Relaxed structures from a DFT study of CHCHCCHC adsorbed on Co(0001)

They can include metastable forms and reference structures, such as a clean host or a free molecule. Learned potentials proposed many of the starting structures, and made any amorphous part.

A slab (C5Co64H3, net moment 101.2 μB), relaxed in rev-vdW-DF2 with the first 32 atoms held:
72
Lattice="9.913 0 0 -4.9565 8.5849 0 0 0 22.5" pbc="T T F"
Co 0 1.431 6
Co 2.478 1.431 6
Co 4.957 1.431 6
Co 7.435 1.431 6
Co -1.239 3.577 6
Co 1.239 3.577 6
Co 3.717 3.577 6
Co 6.196 3.577 6
Co -2.478 5.723 6
Co 0 5.723 6
Co 2.478 5.723 6
Co 4.957 5.723 6
Co -3.717 7.87 6
Co -1.239 7.87 6
Co 1.239 7.87 6
Co 3.717 7.87 6
Co 1.239 0.715 8.001
Co 3.717 0.715 8.001
Co 6.196 0.715 8.001
Co 8.674 0.715 8.001
Co 0 2.862 8.001
Co 2.478 2.862 8.001
Co 4.957 2.862 8.001
Co 7.435 2.862 8.001
Co -1.239 5.008 8.001
Co 1.239 5.008 8.001
Co 3.717 5.008 8.001
Co 6.196 5.008 8.001
Co -2.478 7.154 8.001
Co 0 7.154 8.001
Co 2.478 7.154 8.001
Co 4.957 7.154 8.001
Co -0.009 1.432 10.015
Co 4.953 1.436 10.036
Co 7.429 1.428 10.034
Co -1.243 3.579 10.027
Co 1.24 3.576 10.023
Co 6.191 3.576 10.033
Co -2.486 5.714 10.022
Co -0.002 5.727 10.028
Co 2.489 5.721 10.044
Co 4.96 5.727 10.047
Co -3.718 7.87 10.035
Co -1.243 7.874 10.029
Co 1.244 7.868 10.033
Co 3.73 7.867 10.043
Co 2.484 1.439 10.057
Co 3.722 3.571 10.056
Co -0.029 2.883 11.945
Co 3.759 0.685 12.018
Co 6.19 0.71 11.974
Co 8.65 0.724 11.965
Co 1.202 0.777 11.983
Co 5 2.847 12.043
Co 2.433 2.92 12.039
Co 7.428 2.858 11.972
Co -1.234 5.007 11.968
Co 1.218 5.031 11.962
Co 3.723 5.017 12.017
Co 6.225 4.988 11.966
Co -2.423 7.108 12
Co 0.008 7.163 11.97
Co 2.5 7.154 11.973
Co 4.947 7.14 12.07
C -3.659 7.853 13.177
C 2.666 1.238 13.513
C 3.828 3.445 13.457
C 1.603 0.389 13.995
H 3.978 4.392 14.032
C 2.901 2.55 14.062
H 0.986 0.676 14.859
H 2.327 2.87 14.946

A slab (C5Co64H3, net moment 101.2 μB), relaxed in rev-vdW-DF2 with the first 32 atoms held:
72
Lattice="9.913 0 0 -4.9565 8.5849 0 0 0 22.5" pbc="T T F"
Co 0 1.431 6
Co 2.478 1.431 6
Co 4.957 1.431 6
Co 7.435 1.431 6
Co -1.239 3.577 6
Co 1.239 3.577 6
Co 3.717 3.577 6
Co 6.196 3.577 6
Co -2.478 5.723 6
Co 0 5.723 6
Co 2.478 5.723 6
Co 4.957 5.723 6
Co -3.717 7.87 6
Co -1.239 7.87 6
Co 1.239 7.87 6
Co 3.717 7.87 6
Co 1.239 0.715 8.001
Co 3.717 0.715 8.001
Co 6.196 0.715 8.001
Co 8.674 0.715 8.001
Co 0 2.862 8.001
Co 2.478 2.862 8.001
Co 4.957 2.862 8.001
Co 7.435 2.862 8.001
Co -1.239 5.008 8.001
Co 1.239 5.008 8.001
Co 3.717 5.008 8.001
Co 6.196 5.008 8.001
Co -2.478 7.154 8.001
Co 0 7.154 8.001
Co 2.478 7.154 8.001
Co 4.957 7.154 8.001
Co 0.008 1.428 10.036
Co 2.477 1.428 10.037
Co 4.958 1.428 10.028
Co 7.441 1.426 10.026
Co -1.225 3.572 10.012
Co 1.243 3.57 10
Co 3.713 3.563 10.002
Co 6.204 3.571 10.021
Co -2.463 5.722 10.044
Co 2.482 5.716 10.045
Co 4.965 5.73 10.036
Co -3.711 7.864 10.043
Co 1.233 7.86 10.026
Co 3.732 7.867 10.048
Co 0.003 5.717 10.069
Co -1.237 7.867 10.051
Co 1.231 0.714 11.974
Co 3.706 0.76 11.97
Co 6.195 0.762 11.956
Co 8.688 0.754 11.974
Co 0.014 2.898 11.957
Co 2.479 2.892 11.958
Co 4.958 2.869 11.961
Co 7.452 2.877 11.96
Co -1.265 4.999 12.04
Co 1.26 4.99 12.019
Co 3.768 4.983 12.011
Co 6.197 4.977 11.957
Co -2.487 7.149 12.015
Co -0.02 7.221 12.04
Co 2.466 7.233 11.999
Co 4.965 7.139 12.086
C 3.705 6.381 13.235
C 1.31 6.169 13.54
C -1.182 6.287 13.47
H -2.073 6.644 14.044
C 2.57 6.68 14.026
C 0.057 6.623 14.081
H 2.615 7.368 14.883
H 0.068 7.277 14.968
